Relaxed structures from a DFT study of these cases:
- bulk polar (Pca21) Hf0.5Zr0.5O2; ordered alloy, stress-free
- bulk CsCl-type RuAl; stress-free
- a shorted capacitor of polar (Pca21) Hf0.5Zr0.5O2 (001) between RuAl(110) electrodes; 8 cation planes thick, ordered alloy, CsCl-type RuAl strained to fit the film, abrupt single-domain model

They can include metastable forms, forms that only their symmetry keeps from distorting, and reference structures, such as a clean host or a free molecule. Many lattices were held, and may come from another functional. Learned potentials proposed many of the starting structures, and made any amorphous part.

A periodic stack of film and electrode (30 Al, 24 Hf, 96 O, 30 Ru and 24 Zr atoms), relaxed in r2SCAN+rVV10 with its third lattice vector free:
204
Lattice="5.2453 0 0 0.0046 15.1053 0 -2.1737 1.5154 30.9414" pbc="T T T"
Hf 5.113 9.914 0.014
Zr 2.494 12.574 0.008
Hf 5.028 14.97 0.133
O 3.462 5.919 0.602
O 0.781 1.54 0.717
O 0.821 6.595 0.726
O 3.4 10.925 0.696
O 0.776 11.586 0.74
O 3.386 0.913 0.805
O 4.079 3.515 1.083
O 1.458 3.964 1.16
O 4.049 8.564 1.249
O 1.392 13.994 1.159
O 1.392 8.966 1.286
O 4.026 13.53 1.287
Zr 2.836 4.941 2.443
Hf 0.194 2.557 2.451
Hf 0.217 7.607 2.524
Zr 2.816 9.93 2.542
Hf 0.198 12.593 2.526
Zr 2.789 14.968 2.546
O 4.573 0.868 3.212
O 1.915 1.569 3.216
O 4.597 5.896 3.185
O 1.973 6.616 3.201
O 4.592 10.917 3.237
O 1.972 11.652 3.206
O 3.87 3.539 3.689
O 1.234 3.931 3.718
O 1.229 13.991 3.744
O 3.897 8.556 3.782
O 1.254 8.962 3.799
O 3.88 13.607 3.785
Zr 2.473 2.566 5.012
Hf -0.14 4.89 5.002
Hf -0.142 14.974 5.034
Zr 2.483 7.58 5.063
Hf -0.143 9.915 5.064
Zr 2.488 12.613 5.056
O 3.338 0.845 5.698
O 0.722 1.562 5.75
O 3.348 5.858 5.704
O 0.706 6.587 5.731
O 3.333 10.886 5.714
O 0.702 11.634 5.724
O 4.057 3.521 6.27
O 1.41 3.934 6.282
O 4.046 8.544 6.314
O 1.402 8.954 6.315
O 4.057 13.603 6.295
O 1.412 14.001 6.273
Hf 0.2 2.576 7.556
Zr 2.822 4.906 7.563
Hf 0.196 7.589 7.577
Zr 2.816 9.931 7.585
Hf 0.193 12.631 7.553
Zr 2.811 14.99 7.556
O 4.585 0.875 8.244
O 1.967 6.626 8.228
O 4.597 10.913 8.237
O 1.973 11.675 8.194
O 1.947 1.597 8.266
O 4.588 5.883 8.266
O 3.89 3.529 8.833
O 1.245 3.943 8.843
O 3.894 8.55 8.837
O 1.248 8.965 8.837
O 3.889 13.613 8.806
O 1.246 14.012 8.786
Zr 2.473 2.585 10.116
Hf -0.155 4.897 10.11
Zr 2.469 7.59 10.112
Hf -0.158 9.919 10.093
Zr 2.489 12.614 10.067
Hf -0.125 14.977 10.057
O 3.355 0.859 10.738
O 3.308 10.871 10.705
O 0.672 11.667 10.689
O 3.319 5.85 10.767
O 0.685 6.618 10.763
O 0.725 1.557 10.851
O 4.061 13.625 11.32
O 1.418 14.008 11.279
O 4.049 3.523 11.4
O 1.398 3.951 11.403
O 4.022 8.544 11.366
O 1.384 8.977 11.364
Hf 0.191 12.605 12.542
Zr 2.792 15.013 12.548
Hf 0.19 7.616 12.623
Zr 2.826 9.933 12.636
Hf 0.227 2.589 12.663
Zr 2.833 4.933 12.662
O 2.007 11.731 13.089
O 1.979 6.676 13.229
O -0.624 10.872 13.178
O 2.003 1.638 13.313
O -0.616 5.861 13.292
O -0.699 0.915 13.386
O 3.869 13.628 13.827
O 1.238 14.038 13.756
O 3.921 8.53 13.908
O 1.237 8.997 13.905
O 3.944 3.522 13.965
O 1.292 3.964 13.991
Zr 2.446 12.591 15.024
Zr 2.434 7.635 15.149
Hf -0.159 14.876 15.06
Zr 2.503 2.648 15.216
Hf -0.209 4.938 15.211
Hf -0.198 9.931 15.175
O 3.164 10.768 15.472
O 0.563 11.762 15.459
O 1 1.363 15.749
O 3.266 5.875 15.697
O 0.69 6.618 15.8
O 1.351 13.954 16.201
O 3.768 1.091 16.265
O 3.951 13.625 16.375
O 3.882 8.505 16.473
O 1.3 9.008 16.455
O 3.918 3.631 16.578
O 1.24 3.852 16.551
Hf 0.029 2.281 17.349
Hf 0.195 12.593 17.466
Hf 0.106 7.645 17.604
Zr 2.787 10.1 17.551
O -0.471 10.648 17.635
Zr 2.605 14.922 17.593
O 2.132 12.004 17.723
Zr 2.638 5.011 17.781
O -0.617 5.75 18.243
O 1.879 1.692 18.259
O 1.926 6.919 18.287
O 0.633 14.42 18.479
Ru 0.335 9.535 19.743
Al 2.974 1.863 19.814
Al -0.361 4.534 19.842
Ru -1.271 14.529 19.774
Ru 0.291 2.103 19.913
Ru 3.837 6.952 19.893
Ru 2.145 11.862 19.887
Ru 2.242 4.385 20.127
Al 1.29 7.082 20.089
Al 1.382 14.315 20.14
Al -0.51 11.988 20.248
Al 2.988 9.475 20.268
Ru -1.359 3.202 21.916
Ru 0.382 5.725 21.949
Ru 2.17 15.783 21.935
Al -0.512 8.224 21.996
Al 3.056 13.283 22.02
Al -0.464 15.789 21.987
Al 1.224 3.158 22.093
Al 3.027 5.78 22.094
Ru 2.097 8.223 22.098
Al 1.214 10.703 22.059
Ru 0.437 13.234 22.143
Ru -1.4 10.771 22.186
Al 3.034 1.957 24.021
Al -0.505 4.453 24.025
Ru 0.406 1.932 24.082
Ru 2.12 4.439 24.081
Ru -1.376 6.95 24.123
Al 1.224 6.94 24.115
Ru 0.313 9.459 24.122
Ru -1.291 14.551 24.094
Al 1.348 14.581 24.072
Al 2.974 9.422 24.18
Al -0.473 12.009 24.236
Ru 2.154 12.016 24.161
Al 1.375 10.602 26.009
Ru -1.329 3.2 26.118
Al 2.949 5.665 26.147
Ru 2.189 15.831 26.146
Al -0.439 15.859 26.143
Al 1.273 3.212 26.186
Ru 0.359 5.657 26.165
Al -0.56 8.108 26.198
Ru 2.049 8.165 26.245
Al 3.125 13.306 26.18
Ru 0.513 13.454 26.19
Ru -1.433 10.622 26.342
O 0.432 11.257 27.395
Al 2.927 2.141 28.051
Al -0.393 4.335 28.107
Al 1.057 6.934 28.247
Ru -1.052 14.516 28.231
Al 1.596 14.653 28.247
Ru 0.393 1.887 28.322
Ru -1.575 6.796 28.302
Al 2.943 9.168 28.318
Ru 0.202 9.348 28.285
Ru 2.071 12.255 28.269
Ru 2.083 4.575 28.42
Al -0.741 12.123 28.5
O -1.364 16.395 29.359
O -1.296 4.974 29.611
O 1.96 10.025 29.586
O -0.657 10.772 29.747
O 1.367 15.615 29.81
Zr 0.356 4.039 30.895
Hf 3.03 6.458 30.895
Zr 0.331 9.147 30.932
